Relaxed structures from a DFT study of SiCl3 adsorbed on Rh(111)

They can include metastable forms and reference structures, such as a clean host or a free molecule. Learned potentials proposed many of the starting structures, and made any amorphous part.

A slab (Cl3Rh64Si), relaxed in rev-vdW-DF2 with the first 32 atoms held:
68
Lattice="10.7803 0 0 -5.3901 9.336 0 0 0 22.5" pbc="T T F"
Rh 0 1.556 6
Rh 2.695 1.556 6
Rh 5.39 1.556 6
Rh 8.085 1.556 6
Rh -1.347 3.89 6
Rh 1.347 3.89 6
Rh 4.043 3.89 6
Rh 6.738 3.89 6
Rh -2.695 6.224 6
Rh 0 6.224 6
Rh 2.695 6.224 6
Rh 5.39 6.224 6
Rh -4.043 8.558 6
Rh -1.348 8.558 6
Rh 1.348 8.558 6
Rh 4.043 8.558 6
Rh 1.347 0.778 8.2
Rh 4.043 0.778 8.2
Rh 6.738 0.778 8.2
Rh 9.433 0.778 8.2
Rh 0 3.112 8.2
Rh 2.695 3.112 8.2
Rh 5.39 3.112 8.2
Rh 8.085 3.112 8.2
Rh -1.347 5.446 8.2
Rh 1.347 5.446 8.2
Rh 4.043 5.446 8.2
Rh 6.738 5.446 8.2
Rh -2.695 7.78 8.2
Rh 0 7.78 8.2
Rh 2.695 7.78 8.2
Rh 5.39 7.78 8.2
Rh 0 0.007 10.399
Rh 2.676 0 10.383
Rh 5.387 0.001 10.366
Rh 8.086 0.004 10.363
Rh 1.333 2.328 10.384
Rh 4.033 2.335 10.362
Rh 6.74 2.331 10.361
Rh 9.433 2.329 10.372
Rh -0.004 4.67 10.359
Rh 2.689 4.676 10.365
Rh 5.383 4.679 10.362
Rh 8.08 4.672 10.358
Rh -1.354 7.007 10.36
Rh 1.346 7.008 10.364
Rh 4.04 7.011 10.363
Rh 6.728 7.014 10.372
Rh 2.711 1.573 12.524
Rh 5.381 1.565 12.528
Rh 8.046 1.569 12.525
Rh -1.366 3.918 12.517
Rh 1.351 3.911 12.523
Rh 4.038 3.894 12.528
Rh 6.725 3.895 12.525
Rh -2.69 6.21 12.517
Rh -0.003 6.23 12.526
Rh 2.684 6.23 12.532
Rh 5.376 6.205 12.521
Rh -1.334 8.564 12.525
Rh 1.336 8.562 12.531
Rh -0.009 1.611 12.608
Rh -4.003 8.538 12.611
Rh 4.021 8.555 12.597
Si 4.686 8.947 14.696
Cl -0.324 1.712 15.1
Cl -4.081 8.245 15.108
Cl 3.626 8.333 16.361

A slab (Cl3Rh64Si), relaxed in rev-vdW-DF2 with the first 32 atoms held:
68
Lattice="10.7803 0 0 -5.3901 9.336 0 0 0 22.5" pbc="T T F"
Rh 0 1.556 6
Rh 2.695 1.556 6
Rh 5.39 1.556 6
Rh 8.085 1.556 6
Rh -1.347 3.89 6
Rh 1.347 3.89 6
Rh 4.043 3.89 6
Rh 6.738 3.89 6
Rh -2.695 6.224 6
Rh 0 6.224 6
Rh 2.695 6.224 6
Rh 5.39 6.224 6
Rh -4.043 8.558 6
Rh -1.348 8.558 6
Rh 1.348 8.558 6
Rh 4.043 8.558 6
Rh 1.347 0.778 8.2
Rh 4.043 0.778 8.2
Rh 6.738 0.778 8.2
Rh 9.433 0.778 8.2
Rh 0 3.112 8.2
Rh 2.695 3.112 8.2
Rh 5.39 3.112 8.2
Rh 8.085 3.112 8.2
Rh -1.347 5.446 8.2
Rh 1.347 5.446 8.2
Rh 4.043 5.446 8.2
Rh 6.738 5.446 8.2
Rh -2.695 7.78 8.2
Rh 0 7.78 8.2
Rh 2.695 7.78 8.2
Rh 5.39 7.78 8.2
Rh 8.084 0 10.361
Rh 1.341 2.336 10.36
Rh 4.036 2.338 10.358
Rh 6.734 2.346 10.363
Rh 9.428 2.341 10.366
Rh -0.01 4.674 10.362
Rh 2.69 4.673 10.36
Rh 5.389 4.679 10.373
Rh 8.077 4.677 10.363
Rh -1.359 7.005 10.362
Rh 1.339 7.003 10.366
Rh 4.05 7.002 10.382
Rh 6.726 7.009 10.402
Rh -5.387 9.33 10.382
Rh -2.705 9.331 10.373
Rh -0.012 9.333 10.363
Rh -0.018 1.58 12.525
Rh 2.695 1.581 12.517
Rh 5.385 1.559 12.525
Rh 8.072 1.561 12.527
Rh -1.354 3.893 12.532
Rh 1.335 3.897 12.526
Rh 4.021 3.878 12.517
Rh 6.738 3.869 12.523
Rh -0.006 6.228 12.532
Rh 2.665 6.228 12.525
Rh -1.329 8.568 12.523
Rh 1.336 8.566 12.527
Rh 4.004 8.58 12.528
Rh -2.687 6.219 12.601
Rh 5.338 6.209 12.607
Rh -4.055 8.61 12.607
Si -3.388 6.624 14.69
Cl 5.384 5.911 15.107
Cl -3.773 8.72 15.106
Cl -2.325 6.012 16.355

A slab (Cl3Rh64Si), relaxed in rev-vdW-DF2 with the first 32 atoms held:
68
Lattice="10.7803 0 0 -5.3901 9.336 0 0 0 22.5" pbc="T T F"
Rh 0 1.556 6
Rh 2.695 1.556 6
Rh 5.39 1.556 6
Rh 8.085 1.556 6
Rh -1.347 3.89 6
Rh 1.347 3.89 6
Rh 4.043 3.89 6
Rh 6.738 3.89 6
Rh -2.695 6.224 6
Rh 0 6.224 6
Rh 2.695 6.224 6
Rh 5.39 6.224 6
Rh -4.043 8.558 6
Rh -1.348 8.558 6
Rh 1.348 8.558 6
Rh 4.043 8.558 6
Rh 1.347 0.778 8.2
Rh 4.043 0.778 8.2
Rh 6.738 0.778 8.2
Rh 9.433 0.778 8.2
Rh 0 3.112 8.2
Rh 2.695 3.112 8.2
Rh 5.39 3.112 8.2
Rh 8.085 3.112 8.2
Rh -1.347 5.446 8.2
Rh 1.347 5.446 8.2
Rh 4.043 5.446 8.2
Rh 6.738 5.446 8.2
Rh -2.695 7.78 8.2
Rh 0 7.78 8.2
Rh 2.695 7.78 8.2
Rh 5.39 7.78 8.2
Rh 2.686 0.003 10.365
Rh 5.391 0.004 10.364
Rh 8.081 0.001 10.376
Rh 10.76 0.001 10.384
Rh 1.334 2.334 10.365
Rh 4.044 2.334 10.369
Rh 6.731 2.336 10.364
Rh 9.426 2.334 10.364
Rh -0.011 4.668 10.369
Rh 2.691 4.674 10.364
Rh 5.387 4.67 10.368
Rh 8.081 4.666 10.367
Rh -1.354 7.005 10.363
Rh 1.345 7.011 10.366
Rh 4.035 7.017 10.385
Rh 6.729 7.007 10.364
Rh 0.012 1.575 12.527
Rh 2.686 1.562 12.53
Rh 5.37 1.565 12.54
Rh -1.352 3.902 12.539
Rh 1.342 3.896 12.53
Rh 4.031 3.895 12.532
Rh 6.723 3.901 12.533
Rh -2.701 6.229 12.53
Rh -0.011 6.228 12.53
Rh 2.679 6.214 12.525
Rh 5.391 6.215 12.528
Rh -4.032 8.561 12.527
Rh -1.36 8.562 12.525
Rh 1.314 8.55 12.531
Rh 8.071 1.575 12.581
Rh 4.046 8.548 12.617
Si 8.2 1.232 14.793
Cl 3.936 8.703 15.085
Cl 6.447 0.852 15.852
Cl 9.267 2.576 15.961

A slab (Cl3Rh64Si), relaxed in rev-vdW-DF2 with the first 32 atoms held:
68
Lattice="10.7803 0 0 -5.3901 9.336 0 0 0 22.5" pbc="T T F"
Rh 0 1.556 6
Rh 2.695 1.556 6
Rh 5.39 1.556 6
Rh 8.085 1.556 6
Rh -1.347 3.89 6
Rh 1.347 3.89 6
Rh 4.043 3.89 6
Rh 6.738 3.89 6
Rh -2.695 6.224 6
Rh 0 6.224 6
Rh 2.695 6.224 6
Rh 5.39 6.224 6
Rh -4.043 8.558 6
Rh -1.348 8.558 6
Rh 1.348 8.558 6
Rh 4.043 8.558 6
Rh 1.347 0.778 8.2
Rh 4.043 0.778 8.2
Rh 6.738 0.778 8.2
Rh 9.433 0.778 8.2
Rh 0 3.112 8.2
Rh 2.695 3.112 8.2
Rh 5.39 3.112 8.2
Rh 8.085 3.112 8.2
Rh -1.347 5.446 8.2
Rh 1.347 5.446 8.2
Rh 4.043 5.446 8.2
Rh 6.738 5.446 8.2
Rh -2.695 7.78 8.2
Rh 0 7.78 8.2
Rh 2.695 7.78 8.2
Rh 5.39 7.78 8.2
Rh 2.683 0.003 10.363
Rh 5.382 0.001 10.366
Rh 8.092 0 10.382
Rh 10.768 0.007 10.402
Rh -1.345 2.328 10.382
Rh 1.337 2.329 10.373
Rh 4.03 2.331 10.363
Rh 6.737 2.334 10.361
Rh -0.007 4.67 10.36
Rh 2.688 4.672 10.358
Rh 5.386 4.68 10.363
Rh 8.08 4.675 10.366
Rh -1.358 7.008 10.362
Rh 1.343 7.007 10.36
Rh 4.041 7.013 10.373
Rh 6.729 7.011 10.363
Rh 2.713 1.566 12.523
Rh 5.379 1.565 12.527
Rh 8.046 1.578 12.527
Rh -1.366 3.914 12.524
Rh 1.347 3.915 12.516
Rh 4.037 3.893 12.525
Rh 6.724 3.895 12.527
Rh -2.701 6.227 12.532
Rh -0.013 6.231 12.526
Rh 2.673 6.212 12.517
Rh 5.391 6.203 12.523
Rh -1.354 8.561 12.532
Rh 1.318 8.562 12.524
Rh -0.013 1.609 12.607
Rh 3.99 8.542 12.607
Rh -4.035 8.553 12.601
Si -4.738 8.957 14.689
Cl 0.264 1.719 15.105
Cl 4.033 8.245 15.104
Cl -3.68 8.346 16.358
